Relaxed structures from a DFT study of interstitial H near the interface of amorphous SiO2 on amorphous InGaZnO4

They can include metastable forms and reference structures, such as a clean host or a free molecule. Learned potentials proposed many of the starting structures, and made any amorphous part.

A periodic cell (Ga20HIn20O150Si35Zn20, charge -1), relaxed in r2SCAN:
246
Lattice="11 0 0 0 11 0 0 0 26.3236" pbc="T T T"
O 7.704 10.12 0.127
O 5.529 1.772 0.333
O 4.337 4.175 0.288
O 6.788 4.309 0.332
O 4.415 10.017 0.354
Zn 0.403 5.772 0.613
O 1.509 7.423 0.577
Zn 8.874 2.027 0.665
O 2.086 2.455 0.672
O 1.798 10.352 0.803
In 5.446 5.918 0.904
Ga 6.916 0.778 1.047
O 9.515 6.062 1.07
O 6.646 7.611 1.172
O 9.979 9.13 1.204
Zn 3.056 3.979 1.855
Ga 0.945 8.802 1.898
In 8.634 7.631 1.974
O 9.401 3.276 2.061
In 1.958 1.027 2.188
O 1.204 4.828 2.211
Zn 4.612 9.542 2.389
O 6.142 10.896 2.48
O 4.442 5.497 2.698
O 2.676 8.528 2.833
Ga 10.901 3.696 2.945
Zn 8.017 2.357 3.051
O 10.945 7.571 3.092
O 6.198 2.959 3.185
O 0.735 10.356 3.19
O 3.288 2.624 3.289
O 3.531 10.997 3.258
O 0.705 2.149 3.534
Zn 3.769 7.115 3.689
O 8.213 8.651 3.739
Ga 5.692 4.613 3.793
In 5.091 1.317 3.869
O 7.147 5.757 3.895
Zn 0.887 6.06 3.896
Zn 7.395 10.373 3.908
O 5.203 8.391 4.123
Ga 2.298 9.91 4.147
O 8.634 0.908 4.229
O 10.462 4.64 4.52
In 10.709 0.673 4.718
In 10.014 8.279 4.833
O 2.513 6.271 4.909
Zn 6.855 7.496 4.861
Ga 2.531 2.316 4.98
O 6.162 0.053 5.294
O 1.859 0.619 5.383
In 8.498 5.005 5.351
O 4.876 4.741 5.454
O 4.276 2.036 5.745
O 7.312 3.316 5.733
O 2.745 9.083 5.703
O 10.734 9.895 5.831
O 8.672 7.027 5.902
Zn 5.038 9.386 5.861
O 1.929 3.654 6.146
O 0.264 7.072 6.109
Ga 3.217 5.057 6.231
In 7.93 1.367 6.325
O 10.154 1.965 6.312
Zn 10.957 3.747 6.362
Ga 1.972 7.6 6.491
Ga 5.701 3.657 6.765
O 6.241 8.008 6.852
In 2.022 10.562 7.235
Ga 4.534 1.037 7.319
O 9.495 4.841 7.31
O 8.241 10.554 7.319
O 3.044 6.434 7.438
Ga 10.036 6.711 7.495
O 4.337 10.227 7.517
O 6.103 1.898 7.649
Zn 10.088 9.925 7.677
O 6.602 5.027 7.776
Ga 7.56 8.906 7.772
O 4.036 3.978 7.864
O 2.869 1.319 8.124
O 1.648 8.699 8.18
Zn 10.377 1.743 8.328
O 9.248 8.218 8.296
O 8.495 2.261 8.443
Ga 2.475 3.064 8.433
Zn 5.718 6.72 8.369
O 0.378 0.106 8.471
Ga 8.007 4.077 8.589
O 0.632 3.335 8.67
O 0.375 6.251 8.797
Ga 6.779 1.499 9.445
In 2.331 7.01 9.384
O 4.396 7.696 9.481
O 6.868 9.158 9.479
Ga 10.825 4.73 9.629
In 4.778 9.688 9.653
Zn 4.888 4.18 9.79
O 5.095 0.719 9.884
O 6.654 3.344 9.938
O 8.99 4.902 9.948
Zn 1.006 9.689 9.966
O 3.182 3.073 10.225
O 6.33 6.187 10.453
O 3.536 5.607 10.562
O 2.867 10.155 10.733
O 7.763 0.734 10.846
In 8.41 9.61 10.779
O 10.358 10.326 10.796
In 3.256 1.16 10.981
O 1.44 8.024 11.087
Ga 7.972 5.881 11.21
O 0.597 4.989 11.297
Ga 4.815 6.777 11.326
O 9.847 2.548 11.371
Zn 2.432 4.303 11.513
O 9.031 7.325 11.618
Ga 10.633 0.908 11.743
In 7.808 2.735 11.761
O 1.336 1.599 11.937
O 4.77 8.512 12.072
In 0.182 6.916 12.32
O 5.785 2.528 12.371
Zn 10.656 3.839 12.59
O 7.652 4.691 12.585
In 2.725 8.961 12.713
O 7.569 9.465 12.687
O 3.667 1.139 13.077
O 4.599 5.735 13.079
O 9.968 0.072 13.323
Zn 7.948 0.245 13.422
O 2.485 4.184 13.448
O 2.214 6.883 13.391
Zn 8.543 7.949 13.492
Ga 5.789 9.226 13.519
Si 5.178 1.557 13.555
O 10.259 5.504 13.609
O 10.435 8.407 13.649
O 5.989 0.143 13.668
O 1.396 10.182 13.768
O 8.258 2.1 13.92
In 6.007 4.245 13.89
Si 3.144 5.64 13.892
In 1.932 2.022 13.964
O 10.892 2.686 14.133
Si 10.845 9.908 14.095
O 6.749 7.85 14.435
O 4.119 9.24 14.526
O 5.178 2.552 14.803
Si 9.476 2.531 14.923
Si 9.779 5.432 15.152
O 8.71 6.642 15.434
O 9.077 4.012 15.472
O 6.367 5.373 15.511
O 3.437 5.668 15.486
Si 7.063 6.778 15.636
O 10.307 10.027 15.635
O 2.139 2.028 15.947
O 0.084 5.59 16.083
Si 4.086 9.714 16.091
O 9.686 1.531 16.174
O 5.387 10.643 16.313
O 2.76 10.526 16.514
O 7.891 10.731 16.621
Si 9.489 10.992 16.636
O 4.444 3.767 17.045
Si 3.63 5.139 17.008
Si 2.501 1.024 17.123
O 6.697 7.428 17.073
O 4.259 8.483 17.114
Si 6.501 0.202 17.321
O 6.348 1.811 17.448
O 2.136 4.944 17.635
Si 0.6 5.446 17.593
Si 4.984 2.559 17.941
Si 5.297 7.522 17.894
O 3.814 1.446 17.993
O 4.488 6.131 17.97
O 10.027 10.707 18.126
O 1.313 0.978 18.218
O 0.519 6.939 18.227
O 10.627 4.462 18.442
O 6.358 10.583 18.819
Si 10.964 0.678 19.014
O 10.07 2.004 19.253
O 5.319 3.135 19.422
O 5.737 8.095 19.359
O 2.528 8.024 19.605
Si 10.358 3.51 19.723
Si 1.065 7.329 19.681
Si 5.775 9.616 19.97
O 0.311 0.001 20.431
O 0.061 8.37 20.404
O 4.223 9.896 20.365
O 3.113 4.1 20.506
O 9.13 4.042 20.648
O 1.193 5.985 20.559
O 0.67 3.437 20.658
Si 4.692 3.859 20.702
O 5.317 5.338 20.943
Si 3.237 8.731 20.888
Si 1.707 4.566 21.114
Si 0.519 9.658 21.285
O 6.58 9.82 21.354
O 2.062 9.447 21.739
O 3.962 7.572 21.763
O 4.93 2.943 22.01
Si 8.779 3.894 22.222
Si 4.939 6.344 22.159
O 7.529 2.903 22.425
O 10.652 9.752 22.62
O 1.761 4.729 22.714
O 6.331 6.939 22.657
O 8.419 5.321 22.887
O 8.754 7.909 22.871
Si 6.626 10.361 22.905
Si 6.088 2.457 23.025
O 10.097 3.371 23.018
O 6.015 0.852 23.073
O 8.223 10.495 23.226
O 4.231 5.445 23.329
Si 7.759 6.725 23.346
Si 9.319 9.328 23.382
Si 2.812 4.915 23.919
O 5.918 9.366 23.936
O 5.845 3.165 24.464
O 2.843 3.428 24.607
Si 10.454 3.352 24.599
O 0.569 2.171 24.855
O 2.297 6.126 24.878
O 9.725 9.201 24.944
O 7.586 6.673 24.953
O 2.804 0.709 25.14
O 2.623 8.944 25.061
O 9.027 3.019 25.34
O 10.806 4.787 25.277
Si 2.135 2.189 25.394
H 10.656 0.748 25.618
Si 2.687 7.451 25.747
In 8.583 5.069 25.887
In 5.999 8.772 25.854
Si 2.955 10.28 25.964
Si 5.605 3.263 26.08
O 4.26 7.284 26.169
O 10.04 0.464 26.32
Si 9.333 9.96 26.302

A periodic cell (Ga20HIn20O150Si35Zn20, charge +1), relaxed in HSE06:
246
Lattice="11 0 0 0 11 0 0 0 26.3236" pbc="T T T"
O 9.624 0.631 0.02
O 6.828 4.608 0.008
O 6.61 1.966 0.399
O 4.56 3.853 0.499
O 1.557 7.495 0.534
Zn 8.617 2.31 0.615
Ga 6.139 0.219 0.679
O 2.192 2.464 0.742
Zn 0.361 5.846 0.679
O 2.079 10.419 0.814
In 5.339 5.869 0.916
O 9.447 6.14 0.984
O 6.531 7.588 1.094
O 9.626 9.266 1.22
In 8.488 7.659 1.877
Zn 2.994 3.885 1.998
Ga 1.228 8.677 2.013
In 1.99 0.987 2.246
O 9.055 3.177 2.225
O 1.04 4.711 2.189
O 6.13 10.763 2.431
O 4.363 5.401 2.693
Zn 4.772 9.348 2.803
Ga 10.716 3.558 2.887
O 2.911 8.455 2.873
O 0.107 7.493 3.045
O 0.869 10.2 3.145
O 0.417 1.917 3.244
O 6.023 2.826 3.179
O 3.607 10.935 3.331
O 3.118 2.532 3.458
Zn 7.884 2.488 3.58
O 8.193 8.526 3.712
Ga 5.607 4.502 3.804
Zn 3.766 6.966 3.844
O 7.07 5.602 3.95
Zn 0.84 5.876 3.946
Zn 7.477 10.295 3.876
In 5.103 1.196 4.047
Ga 2.353 9.895 4.227
O 8.611 0.818 4.282
O 5.232 8.177 4.332
O 10.408 4.481 4.506
In 10.695 0.598 4.688
In 10.038 8.151 4.729
O 2.478 6.098 4.945
Zn 6.916 7.373 4.958
Ga 2.63 2.201 5.219
O 6.193 10.85 5.253
O 1.821 0.539 5.396
In 8.465 4.921 5.401
O 4.811 4.552 5.464
O 7.361 3.131 5.575
O 2.732 8.991 5.732
O 10.633 9.807 5.712
O 8.7 6.932 5.83
O 4.325 1.875 5.921
Zn 5.117 9.294 6.032
O 0.262 6.99 6.064
O 10.184 1.839 6.332
O 1.919 3.553 6.278
Ga 3.21 4.967 6.317
In 8.012 1.251 6.413
Zn 10.929 3.639 6.39
Ga 1.947 7.518 6.534
Ga 5.685 3.504 6.763
O 6.309 7.929 6.995
O 9.505 4.768 7.289
In 2.069 10.467 7.291
O 8.247 10.485 7.44
O 3.066 6.381 7.457
Ga 10.066 6.619 7.475
O 6.188 1.822 7.617
Zn 10.114 9.793 7.594
O 4.298 10.145 7.601
Ga 4.557 0.963 7.698
O 6.653 4.892 7.658
O 4.044 3.883 7.914
Ga 7.595 8.842 7.934
O 2.783 1.27 8.155
O 1.613 8.601 8.164
O 9.284 8.107 8.261
Zn 10.415 1.637 8.387
Zn 5.737 6.618 8.419
O 8.537 2.217 8.458
Ga 2.434 3.022 8.478
O 0.37 10.963 8.458
Ga 8.003 4.018 8.622
O 0.597 3.254 8.747
O 0.422 6.144 8.748
Ga 6.841 1.481 9.431
In 2.324 6.971 9.41
O 4.381 7.646 9.514
O 6.895 9.128 9.623
O 5.057 0.718 9.689
Ga 10.813 4.691 9.654
In 4.797 9.617 9.775
O 6.659 3.303 9.932
Zn 4.862 4.085 9.864
O 8.98 4.912 9.922
Zn 0.939 9.655 10.018
O 3.148 3.014 10.264
O 6.308 6.118 10.428
O 3.516 5.556 10.572
O 2.877 10.132 10.755
O 7.687 0.718 10.861
O 10.321 10.37 10.855
In 3.164 1.126 11.036
In 8.378 9.682 10.952
O 1.402 8 11.087
Ga 7.954 5.841 11.218
O 0.553 4.984 11.32
Ga 4.798 6.734 11.326
O 9.782 2.518 11.437
Zn 2.384 4.287 11.529
O 8.983 7.287 11.676
In 7.758 2.65 11.843
Ga 10.596 0.91 11.867
O 1.296 1.601 11.998
O 4.771 8.497 12.056
O 5.727 2.506 12.348
In 0.144 6.915 12.351
Zn 10.582 3.848 12.614
O 7.611 4.638 12.573
In 2.707 8.917 12.742
O 7.585 9.479 12.85
O 3.62 1.147 13.092
O 4.58 5.72 13.078
O 9.936 0.045 13.419
O 2.203 6.865 13.377
Si 5.136 1.55 13.547
O 2.472 4.178 13.459
Ga 5.762 9.201 13.542
O 10.241 5.505 13.644
Zn 8.516 7.886 13.558
O 5.938 0.137 13.657
O 10.411 8.385 13.695
Zn 7.916 0.194 13.792
O 1.373 10.131 13.754
In 5.978 4.238 13.896
Si 3.129 5.631 13.897
In 1.919 2.077 14.008
O 8.239 2.095 14.005
O 10.868 2.693 14.145
Si 10.842 9.875 14.149
O 6.651 7.771 14.425
O 4.079 9.221 14.51
O 5.152 2.554 14.782
Si 9.478 2.55 14.972
Si 9.757 5.452 15.184
O 8.655 6.645 15.407
O 9.09 4.025 15.526
O 6.359 5.312 15.532
O 3.413 5.655 15.485
Si 7.008 6.736 15.635
O 10.351 10.018 15.705
O 2.094 2.002 15.978
O 0.032 5.681 16.128
Si 4.049 9.696 16.075
O 9.727 1.544 16.206
O 5.363 10.615 16.259
O 7.88 10.789 16.447
O 2.734 10.507 16.514
Si 9.49 0.008 16.641
Si 3.576 5.128 17.011
Si 2.453 0.991 17.144
O 4.364 3.743 17.061
O 6.663 7.394 17.065
O 4.238 8.464 17.085
Si 6.492 0.201 17.226
O 6.293 1.795 17.396
O 2.078 4.97 17.631
Si 0.56 5.518 17.628
Si 4.936 2.528 17.926
Si 5.261 7.499 17.87
O 3.77 1.414 18.006
O 4.443 6.119 17.959
O 1.249 0.92 18.222
O 9.898 10.762 18.173
O 0.53 7.008 18.268
O 10.568 4.559 18.488
O 6.435 10.533 18.699
Si 10.89 0.713 19.033
O 10.045 2.075 19.265
O 5.713 8.083 19.323
O 5.319 3.093 19.403
O 2.561 8.129 19.589
Si 10.301 3.582 19.742
Si 1.126 7.387 19.701
Si 5.835 9.615 19.871
O 4.315 9.965 20.327
O 0.224 0.038 20.455
O 3.066 3.95 20.452
O 1.338 6.025 20.532
O 0.136 8.39 20.493
Si 4.653 3.833 20.648
O 0.597 3.517 20.689
O 9.082 4.112 20.701
O 5.167 5.358 20.844
Si 3.29 8.84 20.851
Si 1.728 4.568 21.071
O 6.706 9.823 21.21
Si 0.572 9.727 21.305
O 3.983 7.663 21.743
O 2.14 9.602 21.695
O 4.952 3.005 22.002
Si 4.926 6.393 22.052
Si 8.796 3.962 22.28
O 6.401 6.917 22.405
O 7.531 3.009 22.54
O 1.834 4.732 22.67
O 10.773 9.802 22.694
Si 6.692 10.368 22.744
O 8.833 8.003 22.764
O 6.045 0.841 22.909
Si 6.084 2.439 22.983
O 10.127 3.442 23.044
O 8.48 5.396 23.036
O 8.273 10.566 23.108
Si 7.779 6.867 23.184
O 4.282 5.553 23.316
Si 9.373 9.422 23.338
O 5.979 9.34 23.737
Si 2.831 5.054 23.873
O 5.736 2.946 24.492
Si 10.485 3.498 24.62
O 2.277 6.335 24.715
O 2.823 3.674 24.753
O 7.513 6.969 24.794
O 9.639 9.331 24.938
O 0.569 2.334 24.99
O 2.742 9.084 25.039
O 2.82 0.902 25.068
O 10.828 4.969 25.224
O 9.037 3.239 25.34
Si 2.155 2.36 25.45
In 6.056 8.494 25.546
In 8.64 5.359 25.62
Si 2.696 7.573 25.663
H 10.349 0.917 25.763
Si 3.062 10.476 25.849
Si 5.869 3.298 26.056
O 4.257 7.29 26.103
O 7.461 10.144 26.236
Si 9.103 10.048 26.269
O 4.667 10.361 26.278

A periodic cell (Ga20HIn20O150Si35Zn20, charge +1), relaxed in HSE06:
246
Lattice="11 0 0 0 11 0 0 0 26.3236" pbc="T T T"
Si 9.088 10.041 0.082
O 6.573 1.954 0.398
O 4.556 3.856 0.507
O 1.541 7.471 0.527
O 9.526 0.588 0.576
Zn 8.562 2.366 0.637
Ga 6.13 0.208 0.699
O 2.217 2.466 0.716
Zn 0.335 5.816 0.667
O 2.087 10.427 0.805
In 5.319 5.853 0.906
O 9.416 6.066 0.992
O 6.478 7.58 1.13
O 9.643 9.091 1.222
H 10.126 0.577 1.335
In 8.43 7.551 1.903
Zn 2.968 3.88 1.984
Ga 1.199 8.613 2.02
In 2.002 0.986 2.218
O 1.012 4.675 2.181
O 8.973 3.259 2.251
O 6.114 10.746 2.453
O 4.343 5.383 2.695
Zn 4.76 9.313 2.787
Ga 10.68 3.522 2.853
O 2.903 8.43 2.866
O 0.232 1.777 3.006
O 0.114 7.426 3.064
O 0.843 10.146 3.123
O 5.971 2.793 3.191
O 3.595 10.923 3.331
O 2.988 2.534 3.46
Zn 7.846 2.472 3.579
O 8.178 8.488 3.713
Ga 5.59 4.484 3.8
Zn 3.757 6.946 3.847
O 7.059 5.581 3.94
Zn 7.473 10.256 3.879
Zn 0.844 5.814 3.953
In 5.109 1.141 4.066
Ga 2.333 9.87 4.2
O 8.585 0.801 4.263
O 5.219 8.162 4.344
O 10.43 4.407 4.511
In 10.674 0.585 4.658
In 10.035 8.12 4.718
O 2.474 6.076 4.955
Zn 6.906 7.346 4.973
Ga 2.621 2.184 5.237
O 6.211 10.821 5.279
O 1.773 0.537 5.366
In 8.48 4.887 5.371
O 4.802 4.524 5.465
O 7.352 3.116 5.574
O 2.698 8.988 5.722
O 10.584 9.796 5.69
O 8.698 6.893 5.817
O 4.308 1.832 5.908
Zn 5.112 9.272 6.042
O 0.254 6.971 6.066
O 10.169 1.814 6.314
O 1.917 3.534 6.308
Ga 3.21 4.953 6.329
In 7.996 1.225 6.403
Zn 10.922 3.61 6.418
Ga 1.938 7.502 6.532
Ga 5.692 3.502 6.769
O 6.31 7.915 7.004
O 9.493 4.747 7.284
In 2.052 10.454 7.274
O 3.068 6.376 7.46
Ga 10.055 6.597 7.47
O 8.237 10.484 7.473
O 6.173 1.813 7.608
Zn 10.102 9.773 7.578
O 4.283 10.128 7.599
Ga 4.546 0.947 7.7
O 6.644 4.889 7.664
O 4.041 3.866 7.913
Ga 7.587 8.834 7.949
O 2.767 1.256 8.135
O 1.603 8.589 8.159
O 9.274 8.088 8.25
Zn 10.393 1.611 8.385
Zn 5.732 6.611 8.431
O 0.356 10.944 8.446
O 8.524 2.21 8.451
Ga 2.418 3.007 8.464
Ga 8 4.014 8.617
O 0.576 3.233 8.744
O 0.418 6.123 8.741
Ga 6.834 1.478 9.422
In 2.313 6.964 9.409
O 4.37 7.642 9.52
O 6.886 9.119 9.637
O 5.047 0.712 9.681
Ga 10.805 4.676 9.657
In 4.786 9.612 9.784
O 6.65 3.298 9.927
Zn 4.849 4.072 9.861
O 8.973 4.909 9.919
Zn 0.926 9.652 10.014
O 3.128 3.006 10.253
O 6.303 6.121 10.431
O 3.513 5.547 10.57
O 2.866 10.133 10.76
O 7.673 0.72 10.859
O 10.314 10.379 10.856
In 3.15 1.125 11.042
In 8.369 9.693 10.96
O 1.391 7.999 11.082
Ga 7.95 5.841 11.217
O 0.545 4.981 11.321
Ga 4.791 6.732 11.329
O 9.772 2.519 11.44
Zn 2.375 4.282 11.527
O 8.978 7.287 11.679
In 7.746 2.648 11.842
Ga 10.589 0.914 11.876
O 1.288 1.607 12.005
O 4.763 8.501 12.057
O 5.715 2.511 12.345
In 0.136 6.919 12.352
Zn 10.568 3.854 12.617
O 7.608 4.637 12.572
In 2.7 8.921 12.746
O 7.582 9.487 12.86
O 3.612 1.152 13.096
O 4.576 5.725 13.077
O 9.929 0.05 13.426
O 2.199 6.869 13.374
Si 5.129 1.556 13.548
O 2.469 4.183 13.458
Ga 5.754 9.207 13.543
O 10.242 5.511 13.65
Zn 8.51 7.89 13.559
O 5.932 0.145 13.656
O 10.405 8.39 13.699
Zn 7.91 0.198 13.817
O 1.366 10.135 13.759
In 5.976 4.243 13.898
Si 3.125 5.636 13.896
In 1.913 2.087 14.015
O 8.232 2.103 14.012
O 10.861 2.701 14.146
Si 10.835 9.879 14.156
O 6.637 7.771 14.419
O 4.073 9.235 14.514
O 5.148 2.56 14.782
Si 9.473 2.56 14.977
Si 9.753 5.465 15.189
O 8.646 6.655 15.401
O 9.089 4.037 15.531
O 6.355 5.316 15.534
O 3.408 5.666 15.484
Si 6.998 6.743 15.632
O 10.348 10.027 15.713
O 2.097 2.021 15.982
O 0.02 5.708 16.139
Si 4.045 9.712 16.08
O 9.727 1.557 16.211
O 5.363 10.627 16.263
O 7.879 10.807 16.448
O 2.733 10.527 16.52
Si 9.49 0.022 16.65
Si 3.57 5.143 17.013
O 4.355 3.756 17.06
O 6.657 7.407 17.06
O 4.231 8.479 17.089
Si 6.49 0.216 17.231
Si 2.452 1.011 17.152
O 6.288 1.81 17.398
O 2.071 4.996 17.631
Si 0.553 5.544 17.638
Si 4.934 2.549 17.931
Si 5.258 7.513 17.871
O 3.768 1.433 18.017
O 4.442 6.132 17.959
O 1.243 0.945 18.223
O 9.895 10.786 18.183
O 0.522 7.031 18.284
O 10.567 4.579 18.495
O 6.438 10.548 18.702
Si 10.889 0.739 19.044
O 10.041 2.099 19.28
O 5.716 8.097 19.32
O 5.327 3.127 19.401
O 2.557 8.134 19.606
Si 1.113 7.411 19.721
Si 10.306 3.607 19.756
Si 5.836 9.627 19.873
O 4.313 9.98 20.318
O 3.079 4.029 20.412
O 0.233 0.065 20.462
O 0.13 8.425 20.507
Si 4.66 3.878 20.64
O 1.302 6.052 20.561
O 0.613 3.533 20.688
O 9.09 4.155 20.71
O 5.209 5.389 20.858
Si 3.294 8.856 20.857
Si 1.735 4.595 21.068
O 6.704 9.823 21.214
Si 0.577 9.758 21.322
O 4.008 7.69 21.748
O 2.146 9.62 21.702
O 4.92 3.037 21.995
Si 4.962 6.429 22.063
Si 8.787 4.007 22.287
O 6.435 6.967 22.42
O 7.497 3.082 22.532
O 1.876 4.727 22.664
O 10.789 9.85 22.713
Si 6.699 10.4 22.738
O 6.037 0.871 22.861
O 8.861 8.076 22.906
Si 6.064 2.468 22.965
O 10.105 3.454 23.041
O 8.499 5.447 23.061
O 8.275 10.637 23.084
Si 7.796 6.922 23.234
O 4.314 5.59 23.325
Si 9.393 9.536 23.399
O 6.008 9.384 23.76
Si 2.867 5.06 23.868
O 5.718 2.939 24.485
Si 10.492 3.46 24.614
O 2.894 3.685 24.748
O 2.275 6.33 24.704
O 7.493 6.975 24.841
O 0.643 2.373 24.914
O 2.737 9.08 25.039
O 9.684 9.591 24.994
O 2.869 0.905 25.057
O 10.798 4.948 25.223
O 9.047 3.176 25.336
Si 2.192 2.367 25.42
In 8.637 5.319 25.592
In 6.033 8.5 25.559
Si 2.684 7.567 25.656
Si 3.064 10.476 25.84
Si 5.849 3.288 26.046
O 4.243 7.284 26.101
O 6.823 4.587 26.318
O 7.452 10.112 26.287
O 4.669 10.333 26.29

A periodic cell (Ga20HIn20O150Si35Zn20, charge -1), relaxed in HSE06:
246
Lattice="11 0 0 0 11 0 0 0 26.3236" pbc="T T T"
Si 8.869 10.087 0.122
O 4.412 9.979 0.249
O 5.639 1.727 0.267
O 4.383 4.105 0.277
O 6.808 4.199 0.456
O 1.522 7.351 0.549
O 2.305 2.398 0.62
Zn 9.817 1.922 0.734
Zn 0.329 5.782 0.725
Ga 6.577 0.318 0.754
O 8.498 0.532 0.827
O 1.82 10.186 0.766
In 5.41 5.822 0.897
H 0.123 1.095 1.073
O 6.467 7.547 1.062
O 9.576 9.069 1.115
O 9.443 5.973 1.25
Zn 3.055 3.891 1.855
In 8.386 7.568 1.871
Ga 1.162 8.712 1.931
In 1.773 0.969 2.065
O 9.357 3.182 2.156
O 1.164 4.737 2.232
Zn 4.572 9.498 2.368
O 6.115 10.812 2.437
O 4.435 5.444 2.698
O 2.839 8.505 2.836
Ga 10.874 3.644 3.024
O 0.125 7.551 3.043
O 3.466 0.036 3.152
Zn 8.003 2.419 3.239
O 6.177 2.879 3.163
O 0.771 10.27 3.166
O 3.318 2.657 3.339
O 0.747 2.132 3.633
O 8.194 8.571 3.688
In 5.035 1.276 3.845
Ga 5.657 4.53 3.786
Zn 3.844 7.06 3.755
O 7.113 5.668 3.917
Zn 0.933 5.992 3.905
Zn 7.414 10.327 3.855
O 8.64 0.862 4.209
O 5.253 8.334 4.191
Ga 2.332 9.95 4.16
O 10.455 4.612 4.559
In 10.703 0.618 4.712
In 10.035 8.199 4.697
O 2.549 6.211 4.923
Zn 6.891 7.439 4.882
Ga 2.486 2.267 4.95
O 6.176 0.029 5.231
O 1.848 0.541 5.388
In 8.489 4.971 5.361
O 4.868 4.651 5.456
O 4.228 1.938 5.728
O 7.333 3.251 5.685
O 2.748 9.047 5.682
O 10.639 9.827 5.73
O 8.71 6.985 5.833
Zn 5.099 9.361 5.884
O 0.283 7.059 6.059
O 1.926 3.59 6.18
In 7.926 1.308 6.314
O 10.14 1.902 6.305
Ga 3.221 4.987 6.253
Zn 10.945 3.689 6.388
Ga 1.994 7.553 6.467
Ga 5.725 3.616 6.76
O 6.288 7.981 6.907
In 2.047 10.508 7.242
Ga 4.508 1.019 7.318
O 9.492 4.822 7.3
O 8.237 10.541 7.348
O 3.046 6.387 7.437
Ga 10.063 6.684 7.441
O 4.354 10.204 7.516
O 6.09 1.872 7.621
Zn 10.097 9.855 7.585
O 6.62 4.982 7.745
Ga 7.586 8.893 7.822
O 4.032 3.911 7.861
O 2.849 1.268 8.13
O 9.267 8.169 8.25
O 1.665 8.656 8.156
Zn 10.356 1.676 8.323
O 0.363 0.027 8.43
O 8.479 2.245 8.425
Ga 2.449 3.012 8.415
Zn 5.757 6.7 8.392
Ga 8.014 4.054 8.587
O 0.608 3.287 8.671
O 0.398 6.208 8.753
Ga 6.75 1.513 9.423
In 2.339 6.991 9.368
O 4.399 7.693 9.487
O 6.891 9.177 9.519
Ga 10.831 4.714 9.611
In 4.782 9.681 9.649
Zn 4.85 4.121 9.777
O 5.076 0.709 9.872
O 6.64 3.34 9.928
O 8.999 4.868 9.94
Zn 0.984 9.67 9.967
O 3.144 3.036 10.217
O 6.363 6.211 10.434
O 3.559 5.587 10.543
O 2.868 10.146 10.743
O 7.738 0.772 10.809
In 8.389 9.734 10.81
O 10.355 10.364 10.815
In 3.253 1.143 11.01
O 1.433 8 11.065
Ga 7.991 5.858 11.198
O 0.592 4.977 11.284
Ga 4.833 6.77 11.301
O 9.848 2.516 11.421
Zn 2.428 4.303 11.496
O 9.059 7.269 11.645
Ga 10.665 0.905 11.817
In 7.814 2.709 11.765
O 1.361 1.589 11.997
O 4.779 8.496 12.072
In 0.178 6.904 12.312
O 5.806 2.528 12.368
Zn 10.656 3.833 12.6
O 7.659 4.662 12.563
In 2.732 8.935 12.697
O 7.6 9.488 12.711
O 3.686 1.17 13.093
O 4.622 5.725 13.057
O 9.992 0.044 13.368
O 2.514 4.188 13.438
O 2.241 6.873 13.356
Zn 8.555 7.934 13.471
Ga 5.802 9.224 13.504
Zn 7.976 0.228 13.575
Si 5.204 1.566 13.552
O 10.304 5.488 13.631
O 6.006 0.15 13.653
O 10.446 8.381 13.66
O 1.412 10.117 13.777
In 6.028 4.252 13.876
Si 3.172 5.644 13.87
In 1.978 2.075 14.005
O 8.3 2.097 13.96
O 10.927 2.682 14.148
Si 10.867 9.869 14.122
O 6.762 7.848 14.422
O 4.143 9.26 14.507
O 5.215 2.567 14.791
Si 9.523 2.529 14.953
Si 9.811 5.437 15.166
O 8.723 6.634 15.41
O 9.136 4.01 15.507
O 6.389 5.377 15.488
O 3.458 5.685 15.461
Si 7.085 6.778 15.617
O 10.314 9.996 15.656
O 2.136 2.022 15.989
O 0.091 5.654 16.112
Si 4.124 9.742 16.064
O 9.747 1.515 16.189
O 5.417 10.686 16.266
O 2.811 10.548 16.518
O 7.911 10.778 16.625
Si 9.52 10.983 16.655
O 4.434 3.789 17.031
Si 3.646 5.174 16.988
O 6.734 7.429 17.054
O 4.309 8.508 17.077
Si 2.532 1.025 17.158
Si 6.505 0.25 17.296
O 6.354 1.855 17.442
O 2.159 5.019 17.622
Si 0.612 5.471 17.612
Si 5 2.609 17.946
O 4.52 6.157 17.936
Si 5.332 7.541 17.86
O 3.835 1.49 18.021
O 10.053 10.673 18.138
O 1.364 0.899 18.266
O 0.474 6.927 18.314
O 10.696 4.405 18.415
O 6.304 10.618 18.771
Si 0 0.619 19.043
O 10.127 1.96 19.25
O 5.747 8.124 19.318
O 5.368 3.237 19.401
Si 10.447 3.461 19.701
O 2.49 7.953 19.7
Si 1.014 7.292 19.776
Si 5.718 9.646 19.907
O 4.159 9.886 20.303
O 3.195 4.26 20.447
O 0.029 8.33 20.522
O 0.301 10.943 20.468
O 0.785 3.366 20.602
O 9.236 4.012 20.617
O 1.113 5.936 20.634
Si 4.764 3.988 20.678
Si 3.227 8.725 20.924
O 5.43 5.443 20.974
Si 1.758 4.538 21.091
O 6.526 9.879 21.269
Si 0.497 9.633 21.373
O 4.055 7.635 21.797
O 2.053 9.423 21.796
O 4.962 3.074 21.992
Si 8.844 4.035 22.18
Si 5.034 6.416 22.21
O 7.549 3.114 22.436
O 8.578 5.568 22.6
O 1.844 4.601 22.688
O 10.635 9.763 22.708
O 6.391 7 22.838
Si 6.541 10.436 22.805
O 6.026 0.968 22.95
Si 6.129 2.565 22.985
O 10.085 3.5 23.074
O 8.131 10.561 23.1
O 4.271 5.494 23.328
Si 7.86 6.714 23.473
O 8.773 8.053 23.457
Si 9.3 9.579 23.563
O 5.709 9.498 23.786
Si 2.887 4.852 23.879
O 5.918 3.191 24.467
O 3.014 3.373 24.56
Si 10.517 3.367 24.624
O 0.706 2.28 24.788
O 2.243 6.036 24.801
O 7.622 6.284 24.997
O 2.623 8.853 24.991
O 2.782 0.631 25.089
O 9.695 10.051 25.066
Si 2.233 2.166 25.341
O 10.764 4.794 25.375
O 9.201 2.854 25.461
In 5.708 8.557 25.572
Si 2.624 7.355 25.659
Si 2.923 10.206 25.89
Si 5.669 3.231 26.074
In 8.634 4.837 26.094
O 4.196 7.138 26.058
O 7.262 9.819 26.137
